Relaxed structures from a DFT study of Ru on Rh's site at the 1/2⟨110⟩ edge dislocation in Rh (Fm-3m)

They can include metastable forms and reference structures, such as a clean host or a free molecule. Learned potentials proposed many of the starting structures, and made any amorphous part.

The defect in the dipole's cell (Rh743Ru), relaxed in PBEsol with the first 506 atoms held:
744
Lattice="41.6992 0 0 0.0692 26.1953 2.3156 0 0 9.2623" pbc="T T T"
Rh 16.78 1.034 0.742
Rh 36.153 1.019 0.745
Rh 14 1.176 0.719
Rh 38.925 1.153 0.724
Rh 0.006 1.285 0.7
Rh 11.214 1.309 0.691
Rh 2.791 1.379 0.671
Rh 5.601 1.407 0.656
Rh 8.422 1.389 0.664
Rh 22.491 7.32 0.716
Rh 25.157 7.276 0.715
Rh 27.825 7.275 0.715
Rh 30.493 7.317 0.715
Rh 19.832 7.403 0.717
Rh 33.156 7.396 0.716
Rh 17.188 7.516 0.725
Rh 35.806 7.503 0.72
Rh 38.43 7.634 0.739
Rh 19.55 0.901 0.766
Rh 33.389 0.894 0.767
Rh 14.578 7.658 0.751
Rh 12.017 7.824 0.811
Rh 41.007 7.792 0.788
Rh 1.848 7.905 0.868
Rh 4.384 7.889 0.949
Rh 9.481 7.899 0.9
Rh 6.939 7.875 0.963
Rh 7.033 3.547 1.344
Rh 12.718 3.399 1.441
Rh 1.308 3.503 1.411
Rh 9.903 3.521 1.391
Rh 4.162 3.551 1.354
Rh 23.738 2.932 1.529
Rh 26.478 2.904 1.532
Rh 29.216 2.93 1.529
Rh 20.998 3.008 1.517
Rh 31.953 3.004 1.519
Rh 18.252 3.119 1.499
Rh 34.696 3.109 1.502
Rh 37.447 3.234 1.481
Rh 15.493 3.253 1.474
Rh 40.213 3.371 1.452
Rh 18.597 9.649 1.496
Rh 34.407 9.638 1.492
Rh 15.987 9.783 1.515
Rh 37.022 9.764 1.509
Rh 13.395 9.936 1.548
Rh 39.62 9.91 1.537
Rh 0.509 10.043 1.577
Rh 3.093 10.103 1.615
Rh 5.663 10.103 1.632
Rh 8.229 10.099 1.623
Rh 10.809 10.058 1.59
Rh 13.569 16.535 1.557
Rh 39.457 16.518 1.558
Rh 0.388 16.619 1.567
Rh 10.941 16.633 1.568
Rh 3.026 16.684 1.574
Rh 5.665 16.708 1.577
Rh 8.304 16.691 1.575
Rh 5.607 5.671 1.94
Rh 2.731 5.662 2.002
Rh 8.459 5.662 1.965
Rh 11.401 5.601 2.108
Rh 16.992 5.339 2.244
Rh 35.967 5.327 2.25
Rh 14.24 5.472 2.208
Rh 38.702 5.452 2.223
Rh 41.498 5.583 2.156
Rh 7.062 25.436 2.25
Rh 22.426 5.138 2.272
Rh 25.132 5.09 2.277
Rh 27.836 5.09 2.277
Rh 30.541 5.136 2.273
Rh 19.714 5.225 2.262
Rh 33.25 5.219 2.264
Rh 17.351 11.916 2.278
Rh 35.662 11.901 2.276
Rh 38.263 12.043 2.299
Rh 14.754 12.065 2.305
Rh 12.157 12.201 2.336
Rh 40.862 12.181 2.328
Rh 14.976 18.669 2.328
Rh 38.056 18.652 2.33
Rh 1.667 18.846 2.336
Rh 12.33 18.779 2.334
Rh 40.704 18.763 2.335
Rh 4.334 18.893 2.336
Rh 7.002 18.897 2.336
Rh 9.669 18.858 2.336
Rh 18.145 25.012 2.33
Rh 34.92 25 2.33
Rh 37.693 25.135 2.309
Rh 15.367 25.154 2.306
Rh 12.598 25.284 2.283
Rh 40.458 25.262 2.287
Rh 1.52 25.368 2.266
Rh 4.286 25.429 2.251
Rh 9.834 25.385 2.261
Rh 1.765 12.274 2.36
Rh 4.365 12.309 2.383
Rh 6.959 12.308 2.386
Rh 9.555 12.281 2.368
Rh 15.391 1.105 3.046
Rh 37.538 1.086 3.05
Rh 12.607 1.247 3.021
Rh 40.314 1.221 3.028
Rh 1.398 1.339 3
Rh 4.191 1.401 2.976
Rh 7.014 1.404 2.972
Rh 9.82 1.358 2.991
Rh 23.824 7.293 3.031
Rh 26.491 7.27 3.03
Rh 29.16 7.291 3.031
Rh 21.16 7.357 3.032
Rh 31.826 7.352 3.031
Rh 34.484 7.447 3.033
Rh 18.507 7.456 3.035
Rh 15.878 7.583 3.05
Rh 37.122 7.566 3.042
Rh 18.166 0.966 3.069
Rh 34.77 0.955 3.071
Rh 13.291 7.742 3.093
Rh 39.725 7.71 3.074
Rh 0.58 7.864 3.14
Rh 16.117 14.2 3.079
Rh 36.904 14.182 3.078
Rh 13.514 14.338 3.102
Rh 39.507 14.319 3.099
Rh 0.423 14.427 3.116
Rh 10.9 14.44 3.12
Rh 3.044 14.491 3.131
Rh 5.663 14.512 3.139
Rh 8.281 14.496 3.134
Rh 13.798 20.905 3.111
Rh 39.245 20.887 3.111
Rh 0.26 20.987 3.099
Rh 11.084 21.003 3.098
Rh 2.967 21.057 3.092
Rh 5.671 21.086 3.089
Rh 8.376 21.067 3.091
Rh 3.115 7.908 3.229
Rh 10.748 7.88 3.169
Rh 5.66 7.875 3.282
Rh 8.213 7.888 3.255
Rh 2.727 3.541 3.696
Rh 5.598 3.55 3.658
Rh 8.47 3.543 3.677
Rh 11.318 3.47 3.736
Rh 25.108 2.911 3.847
Rh 27.847 2.91 3.847
Rh 22.369 2.965 3.84
Rh 30.584 2.962 3.841
Rh 19.627 3.06 3.824
Rh 33.324 3.054 3.827
Rh 16.875 3.184 3.803
Rh 36.07 3.17 3.808
Rh 14.108 3.325 3.774
Rh 38.828 3.302 3.783
Rh 41.604 3.441 3.75
Rh 19.909 9.594 3.805
Rh 33.093 9.586 3.803
Rh 17.29 9.713 3.82
Rh 35.717 9.698 3.815
Rh 38.323 9.835 3.837
Rh 14.689 9.859 3.846
Rh 1.567 23.199 3.843
Rh 9.782 23.215 3.841
Rh 4.304 23.256 3.836
Rh 7.043 23.263 3.835
Rh 12.102 10.006 3.884
Rh 40.914 9.983 3.872
Rh 1.802 10.084 3.913
Rh 4.38 10.106 3.942
Rh 6.945 10.101 3.946
Rh 9.517 10.087 3.924
Rh 14.877 16.474 3.865
Rh 38.149 16.457 3.866
Rh 12.256 16.589 3.879
Rh 40.77 16.573 3.879
Rh 1.706 16.656 3.886
Rh 4.346 16.701 3.892
Rh 6.985 16.704 3.892
Rh 9.623 16.667 3.887
Rh 15.274 23.003 3.876
Rh 37.778 22.985 3.877
Rh 12.524 23.124 3.856
Rh 40.526 23.104 3.858
Rh 9.921 5.642 4.338
Rh 4.181 5.672 4.271
Rh 7.027 5.668 4.258
Rh 1.252 5.631 4.398
Rh 15.623 5.404 4.545
Rh 12.839 5.542 4.488
Rh 40.089 5.519 4.515
Rh 23.779 5.109 4.591
Rh 26.484 5.084 4.593
Rh 29.188 5.107 4.591
Rh 21.071 5.178 4.583
Rh 31.895 5.173 4.585
Rh 18.355 5.279 4.57
Rh 34.607 5.27 4.573
Rh 37.33 5.388 4.554
Rh 16.052 11.989 4.606
Rh 36.964 11.971 4.602
Rh 13.456 12.138 4.636
Rh 39.562 12.115 4.629
Rh 13.655 18.728 4.648
Rh 39.378 18.711 4.65
Rh 16.755 25.083 4.633
Rh 36.308 25.068 4.635
Rh 13.981 25.221 4.61
Rh 39.076 25.2 4.614
Rh 0.14 25.319 4.592
Rh 11.216 25.34 4.587
Rh 2.901 25.405 4.573
Rh 5.673 25.44 4.565
Rh 8.449 25.417 4.569
Rh 0.464 12.235 4.659
Rh 10.856 12.248 4.668
Rh 3.066 12.298 4.689
Rh 5.662 12.311 4.703
Rh 8.256 12.3 4.695
Rh 0.334 18.808 4.651
Rh 11.001 18.823 4.651
Rh 3 18.874 4.652
Rh 5.669 18.9 4.652
Rh 8.336 18.883 4.652
Rh 0.006 1.285 5.331
Rh 11.214 1.309 5.322
Rh 2.791 1.379 5.302
Rh 5.601 1.407 5.287
Rh 8.422 1.389 5.295
Rh 22.491 7.32 5.347
Rh 25.157 7.276 5.346
Rh 27.825 7.275 5.346
Rh 30.493 7.317 5.347
Rh 19.832 7.403 5.348
Rh 33.156 7.396 5.347
Rh 19.55 0.901 5.397
Rh 33.389 0.894 5.398
Rh 16.78 1.034 5.373
Rh 36.153 1.019 5.376
Rh 14 1.176 5.35
Rh 38.925 1.153 5.355
Rh 17.188 7.516 5.356
Rh 35.806 7.503 5.351
Rh 38.43 7.634 5.37
Rh 14.578 7.658 5.382
Rh 12.017 7.824 5.443
Rh 41.007 7.792 5.419
Rh 14.817 14.272 5.407
Rh 38.204 14.253 5.405
Rh 12.208 14.394 5.427
Rh 40.813 14.378 5.423
Rh 1.733 14.465 5.44
Rh 9.59 14.474 5.443
Rh 15.16 20.847 5.436
Rh 37.885 20.829 5.435
Rh 40.603 20.94 5.42
Rh 1.614 21.026 5.41
Rh 9.729 21.04 5.409
Rh 12.44 20.958 5.419
Rh 4.32 21.077 5.406
Rh 7.023 21.083 5.405
Rh 1.848 7.905 5.5
Rh 9.481 7.899 5.531
Rh 4.354 14.506 5.452
Rh 6.972 14.509 5.454
Rh 4.384 7.889 5.58
Rh 6.939 7.875 5.594
Rh 1.308 3.503 6.042
Rh 7.033 3.547 5.975
Rh 9.903 3.521 6.022
Rh 4.162 3.551 5.985
Rh 20.998 3.008 6.148
Rh 18.252 3.119 6.13
Rh 34.696 3.109 6.133
Rh 37.447 3.234 6.112
Rh 15.493 3.252 6.105
Rh 12.718 3.399 6.072
Rh 40.213 3.371 6.083
Rh 18.597 9.649 6.127
Rh 34.407 9.638 6.123
Rh 15.987 9.783 6.147
Rh 37.022 9.764 6.14
Rh 5.673 23.266 6.15
Rh 23.738 2.932 6.16
Rh 26.478 2.904 6.163
Rh 29.216 2.93 6.161
Rh 31.953 3.004 6.15
Rh 13.395 9.936 6.179
Rh 39.62 9.91 6.169
Rh 0.509 10.043 6.208
Rh 3.093 10.103 6.246
Rh 10.809 10.058 6.221
Rh 13.569 16.535 6.188
Rh 39.457 16.518 6.189
Rh 0.388 16.619 6.198
Rh 10.941 16.633 6.199
Rh 3.026 16.684 6.205
Rh 5.665 16.708 6.208
Rh 8.304 16.691 6.206
Rh 16.654 22.935 6.205
Rh 36.4 22.92 6.205
Rh 39.153 23.047 6.183
Rh 13.897 23.066 6.181
Rh 0.198 23.155 6.166
Rh 2.935 23.233 6.154
Rh 8.413 23.245 6.153
Rh 11.152 23.174 6.163
Rh 5.663 10.103 6.263
Rh 8.229 10.099 6.254
Rh 2.731 5.662 6.633
Rh 5.607 5.671 6.571
Rh 8.459 5.662 6.597
Rh 11.401 5.601 6.739
Rh 14.24 5.472 6.839
Rh 41.498 5.583 6.787
Rh 22.426 5.138 6.903
Rh 25.132 5.09 6.908
Rh 27.836 5.09 6.908
Rh 30.541 5.136 6.904
Rh 19.714 5.225 6.893
Rh 33.25 5.219 6.895
Rh 16.992 5.339 6.875
Rh 35.967 5.327 6.881
Rh 38.702 5.452 6.854
Rh 17.351 11.916 6.909
Rh 35.662 11.901 6.907
Rh 38.263 12.043 6.93
Rh 14.754 12.065 6.936
Rh 37.693 25.135 6.94
Rh 15.367 25.154 6.937
Rh 12.598 25.284 6.914
Rh 40.458 25.262 6.919
Rh 1.52 25.368 6.897
Rh 4.286 25.429 6.883
Rh 7.062 25.436 6.881
Rh 9.834 25.385 6.892
Rh 12.157 12.201 6.967
Rh 40.862 12.181 6.959
Rh 1.765 12.274 6.991
Rh 4.365 12.309 7.014
Rh 6.959 12.308 7.017
Rh 9.555 12.281 6.999
Rh 14.976 18.669 6.959
Rh 38.056 18.652 6.961
Rh 1.667 18.846 6.967
Rh 12.33 18.779 6.965
Rh 40.704 18.763 6.967
Rh 4.334 18.893 6.967
Rh 7.002 18.897 6.967
Rh 9.669 18.858 6.967
Rh 18.145 25.012 6.961
Rh 34.92 25 6.961
Rh 1.398 1.339 7.631
Rh 4.191 1.401 7.607
Rh 7.014 1.404 7.603
Rh 9.82 1.358 7.622
Rh 18.166 0.966 7.7
Rh 34.77 0.955 7.702
Rh 15.391 1.105 7.677
Rh 37.538 1.086 7.681
Rh 12.607 1.247 7.652
Rh 40.314 1.221 7.659
Rh 23.824 7.293 7.662
Rh 26.491 7.27 7.661
Rh 29.16 7.291 7.662
Rh 21.16 7.357 7.663
Rh 31.826 7.352 7.662
Rh 34.484 7.447 7.663
Rh 18.507 7.456 7.666
Rh 15.878 7.583 7.681
Rh 37.122 7.566 7.673
Rh 13.291 7.742 7.723
Rh 39.725 7.71 7.705
Rh 16.117 14.2 7.711
Rh 36.904 14.182 7.709
Rh 13.514 14.338 7.733
Rh 39.507 14.319 7.73
Rh 0.423 14.427 7.747
Rh 13.798 20.905 7.742
Rh 39.245 20.887 7.742
Rh 0.26 20.987 7.73
Rh 11.084 21.003 7.729
Rh 2.967 21.057 7.723
Rh 5.671 21.086 7.721
Rh 8.376 21.067 7.722
Rh 0.58 7.864 7.771
Rh 10.748 7.88 7.8
Rh 10.9 14.44 7.751
Rh 3.044 14.491 7.762
Rh 5.663 14.512 7.77
Rh 8.281 14.496 7.765
Rh 3.115 7.909 7.86
Rh 5.66 7.875 7.913
Rh 8.213 7.888 7.885
Rh 2.727 3.541 8.327
Rh 5.598 3.55 8.288
Rh 8.47 3.543 8.308
Rh 16.874 3.183 8.434
Rh 36.07 3.17 8.439
Rh 14.108 3.325 8.405
Rh 38.828 3.302 8.414
Rh 41.604 3.441 8.381
Rh 11.318 3.469 8.366
Rh 19.909 9.594 8.436
Rh 33.093 9.586 8.434
Rh 35.717 9.698 8.446
Rh 25.108 2.911 8.478
Rh 27.847 2.91 8.478
Rh 22.369 2.965 8.471
Rh 30.584 2.962 8.472
Rh 19.627 3.06 8.455
Rh 33.324 3.054 8.457
Rh 17.29 9.713 8.451
Rh 38.323 9.835 8.468
Rh 14.689 9.859 8.477
Rh 12.102 10.006 8.515
Rh 40.914 9.983 8.503
Rh 1.802 10.084 8.544
Rh 14.877 16.474 8.496
Rh 38.149 16.457 8.497
Rh 12.256 16.589 8.51
Rh 40.77 16.573 8.51
Rh 1.706 16.656 8.517
Rh 4.346 16.701 8.523
Rh 6.985 16.704 8.523
Rh 9.623 16.667 8.518
Rh 15.274 23.003 8.507
Rh 37.778 22.985 8.508
Rh 12.524 23.124 8.487
Rh 40.526 23.104 8.489
Rh 1.567 23.199 8.474
Rh 9.782 23.215 8.472
Rh 4.304 23.256 8.467
Rh 7.043 23.263 8.466
Rh 4.38 10.106 8.573
Rh 6.945 10.101 8.577
Rh 9.517 10.087 8.555
Rh 4.181 5.672 8.902
Rh 7.027 5.668 8.889
Rh 1.251 5.631 9.029
Rh 9.921 5.642 8.969
Rh 12.839 5.542 9.119
Rh 40.089 5.519 9.145
Rh 23.779 5.109 9.221
Rh 26.484 5.084 9.224
Rh 29.188 5.107 9.222
Rh 21.071 5.178 9.214
Rh 31.895 5.173 9.216
Rh 18.355 5.279 9.201
Rh 34.607 5.27 9.204
Rh 15.623 5.404 9.176
Rh 37.33 5.388 9.185
Rh 16.052 11.989 9.237
Rh 36.964 11.971 9.233
Rh 13.981 25.221 9.241
Rh 39.076 25.2 9.245
Rh 0.14 25.319 9.223
Rh 11.216 25.34 9.218
Rh 2.901 25.405 9.204
Rh 5.673 25.44 9.196
Rh 8.449 25.417 9.2
Rh 13.456 12.138 9.266
Rh 39.562 12.115 9.259
Rh 0.464 12.235 9.29
Rh 10.856 12.248 9.299
Rh 3.066 12.298 9.32
Rh 5.662 12.311 9.334
Rh 8.256 12.3 9.326
Rh 13.655 18.728 9.279
Rh 39.378 18.711 9.28
Rh 0.334 18.808 9.282
Rh 11.001 18.823 9.282
Rh 3 18.874 9.282
Rh 5.669 18.9 9.283
Rh 8.336 18.883 9.282
Rh 16.755 25.083 9.264
Rh 36.308 25.068 9.266
Rh 14.817 14.272 10.038
Rh 38.204 14.253 10.035
Rh 1.614 21.026 10.041
Rh 9.729 21.04 10.04
Rh 12.44 20.958 10.05
Rh 4.32 21.078 10.036
Rh 7.023 21.083 10.036
Rh 12.208 14.394 10.057
Rh 40.813 14.378 10.054
Rh 1.733 14.465 10.071
Rh 4.354 14.506 10.083
Rh 6.972 14.509 10.085
Rh 9.59 14.474 10.074
Rh 15.16 20.847 10.066
Rh 37.885 20.829 10.066
Rh 40.603 20.94 10.051
Rh 16.654 22.935 10.836
Rh 36.4 22.92 10.836
Rh 39.153 23.047 10.813
Rh 13.897 23.066 10.812
Rh 0.198 23.155 10.796
Rh 2.935 23.233 10.785
Rh 8.413 23.245 10.784
Rh 11.152 23.174 10.794
Rh 5.673 23.266 10.781
Rh 25.084 0.737 0.802
Rh 27.861 0.736 0.802
Rh 22.314 0.795 0.789
Rh 30.628 0.791 0.789
Rh 23.941 16.074 1.431
Rh 29.08 16.067 1.433
Rh 21.224 9.547 1.484
Rh 23.86 9.485 1.477
Rh 26.498 9.464 1.474
Rh 29.137 9.482 1.477
Rh 31.776 9.541 1.483
Rh 21.361 16.123 1.465
Rh 31.662 16.115 1.468
Rh 34.249 16.242 1.509
Rh 18.775 16.252 1.507
Rh 16.181 16.405 1.539
Rh 36.845 16.389 1.54
Rh 25.235 18.301 2.083
Rh 27.79 18.294 2.087
Rh 22.576 11.704 2.24
Rh 25.195 11.666 2.228
Rh 27.812 11.664 2.229
Rh 30.432 11.699 2.241
Rh 22.693 18.273 2.163
Rh 30.331 18.262 2.171
Rh 20.157 18.364 2.249
Rh 19.959 11.788 2.258
Rh 33.052 11.779 2.257
Rh 32.869 18.358 2.255
Rh 17.591 18.531 2.306
Rh 35.439 18.518 2.309
Rh 23.72 24.788 2.387
Rh 26.538 24.762 2.398
Rh 29.354 24.784 2.386
Rh 20.93 24.876 2.358
Rh 32.139 24.87 2.357
Rh 21.312 13.932 3.017
Rh 23.913 13.876 2.988
Rh 26.507 13.86 2.979
Rh 29.101 13.871 2.989
Rh 31.704 13.924 3.018
Rh 34.306 14.038 3.05
Rh 26.473 0.73 3.12
Rh 20.932 0.843 3.094
Rh 23.698 0.76 3.113
Rh 29.246 0.757 3.113
Rh 32.009 0.838 3.094
Rh 18.713 14.05 3.05
Rh 16.527 20.783 3.133
Rh 36.52 20.767 3.131
Rh 19.303 20.645 3.185
Rh 33.752 20.634 3.179
Rh 22.204 20.536 3.331
Rh 30.867 20.529 3.314
Rh 25.105 20.501 3.427
Rh 27.955 20.497 3.423
Rh 25.227 16.073 3.734
Rh 27.792 16.069 3.735
Rh 22.541 9.51 3.796
Rh 25.179 9.469 3.79
Rh 27.818 9.467 3.79
Rh 30.457 9.506 3.795
Rh 22.653 16.089 3.762
Rh 30.368 16.081 3.764
Rh 20.068 16.179 3.803
Rh 32.955 16.17 3.805
Rh 17.48 16.331 3.84
Rh 35.545 16.317 3.842
Rh 20.825 22.717 3.944
Rh 32.237 22.712 3.941
Rh 18.038 22.863 3.904
Rh 35.018 22.852 3.904
Rh 23.665 22.631 4.003
Rh 26.535 22.62 4.027
Rh 29.405 22.624 3.998
Rh 23.957 18.279 4.437
Rh 26.513 18.297 4.398
Rh 29.067 18.267 4.444
Rh 23.885 11.679 4.549
Rh 26.503 11.658 4.543
Rh 29.122 11.675 4.549
Rh 21.425 18.3 4.525
Rh 31.599 18.292 4.532
Rh 21.266 11.74 4.564
Rh 31.743 11.733 4.564
Rh 18.653 11.848 4.583
Rh 34.359 11.836 4.581
Rh 18.88 18.449 4.597
Rh 34.147 18.44 4.602
Rh 16.288 18.604 4.635
Rh 36.743 18.589 4.638
Rh 22.324 24.823 4.69
Rh 25.126 24.769 4.71
Rh 27.949 24.767 4.709
Rh 30.747 24.819 4.688
Rh 19.538 24.941 4.658
Rh 33.53 24.933 4.658
Rh 22.613 13.896 5.317
Rh 25.21 13.864 5.297
Rh 27.804 13.861 5.297
Rh 30.403 13.889 5.318
Rh 20.012 13.983 5.35
Rh 33.006 13.974 5.35
Rh 25.084 0.738 5.433
Rh 27.861 0.737 5.433
Rh 22.314 0.795 5.42
Rh 30.628 0.792 5.42
Rh 17.415 14.124 5.381
Rh 35.605 14.11 5.38
Rh 32.334 20.573 5.546
Rh 17.906 20.715 5.469
Rh 35.145 20.702 5.465
Rh 20.729 20.581 5.558
Rh 23.678 20.509 5.716
Rh 26.53 20.499 5.746
Rh 29.388 20.502 5.706
Rh 26.51 16.066 6.044
Rh 21.225 9.548 6.116
Rh 23.86 9.484 6.108
Rh 26.498 9.464 6.104
Rh 29.137 9.481 6.108
Rh 31.776 9.542 6.115
Rh 21.361 16.122 6.098
Rh 23.942 16.072 6.061
Rh 29.079 16.065 6.063
Rh 31.662 16.114 6.1
Rh 34.249 16.241 6.14
Rh 18.775 16.252 6.138
Rh 16.181 16.405 6.17
Rh 36.845 16.389 6.171
Rh 19.427 22.79 6.238
Rh 33.632 22.781 6.236
Rh 25.104 22.623 6.339
Rh 27.967 22.618 6.337
Rh 22.237 22.658 6.287
Rh 30.828 22.653 6.283
Rh 25.237 18.286 6.731
Rh 27.789 18.278 6.735
Rh 22.693 18.272 6.794
Rh 30.331 18.261 6.802
Rh 22.575 11.703 6.872
Rh 25.195 11.666 6.861
Rh 27.812 11.664 6.861
Rh 30.433 11.697 6.872
Rh 19.958 11.788 6.889
Rh 33.053 11.779 6.888
Rh 20.157 18.364 6.881
Rh 32.868 18.358 6.887
Rh 17.591 18.531 6.936
Rh 35.439 18.518 6.939
Rh 23.721 24.787 7.018
Rh 26.538 24.764 7.029
Rh 29.352 24.783 7.016
Rh 20.931 24.875 6.989
Rh 32.139 24.87 6.988
Rh 21.312 13.932 7.648
Rh 23.911 13.871 7.619
Rh 26.507 13.867 7.61
Rh 29.104 13.865 7.62
Rh 31.705 13.924 7.649
Rh 20.932 0.843 7.724
Rh 23.698 0.76 7.744
Rh 29.246 0.757 7.744
Rh 32.008 0.838 7.725
Rh 18.713 14.049 7.681
Rh 34.306 14.038 7.681
Rh 26.473 0.73 7.75
Rh 19.302 20.644 7.816
Rh 33.752 20.634 7.81
Rh 16.527 20.783 7.764
Rh 36.52 20.767 7.763
Rh 30.867 20.528 7.943
Rh 22.204 20.536 7.958
Rh 25.119 20.489 8.061
Rh 27.941 20.485 8.058
Rh 22.542 9.511 8.428
Rh 25.179 9.47 8.421
Rh 27.818 9.468 8.421
Rh 30.457 9.507 8.427
Rh 22.654 16.088 8.393
Rh 25.231 16.09 8.369
Rh 27.788 16.086 8.369
Rh 30.368 16.079 8.395
Rh 20.068 16.179 8.434
Rh 32.955 16.17 8.436
Rh 17.48 16.33 8.471
Rh 35.545 16.317 8.473
Rh 18.039 22.864 8.536
Rh 35.018 22.852 8.535
Rh 23.669 22.628 8.636
Rh 29.4 22.621 8.631
Rh 20.825 22.717 8.574
Rh 32.237 22.712 8.57
Rh 26.535 22.626 8.659
Ru 26.514 18.317 9.025
Rh 23.966 18.279 9.067
Rh 29.059 18.268 9.074
Rh 21.267 11.741 9.196
Rh 23.886 11.681 9.181
Rh 26.503 11.663 9.174
Rh 29.121 11.677 9.181
Rh 31.743 11.733 9.195
Rh 18.653 11.848 9.214
Rh 34.359 11.836 9.213
Rh 21.423 18.3 9.157
Rh 31.601 18.293 9.165
Rh 18.88 18.448 9.228
Rh 34.148 18.44 9.233
Rh 16.29 18.604 9.266
Rh 36.742 18.589 9.269
Rh 22.323 24.824 9.32
Rh 25.125 24.769 9.342
Rh 27.951 24.767 9.342
Rh 30.748 24.819 9.318
Rh 19.538 24.941 9.289
Rh 33.53 24.933 9.289
Rh 22.614 13.897 9.948
Rh 25.211 13.871 9.927
Rh 27.803 13.868 9.928
Rh 30.402 13.891 9.949
Rh 20.012 13.984 9.981
Rh 33.006 13.974 9.981
Rh 17.415 14.124 10.012
Rh 35.605 14.11 10.011
Rh 17.906 20.715 10.1
Rh 35.144 20.702 10.097
Rh 20.729 20.582 10.189
Rh 32.334 20.574 10.177
Rh 23.663 20.511 10.341
Rh 29.401 20.504 10.332
Rh 26.529 20.486 10.387
Rh 26.51 16.093 10.668
Rh 22.234 22.66 10.917
Rh 30.831 22.655 10.912
Rh 19.427 22.79 10.869
Rh 33.632 22.781 10.867
Rh 25.098 22.621 10.967
Rh 27.972 22.617 10.964
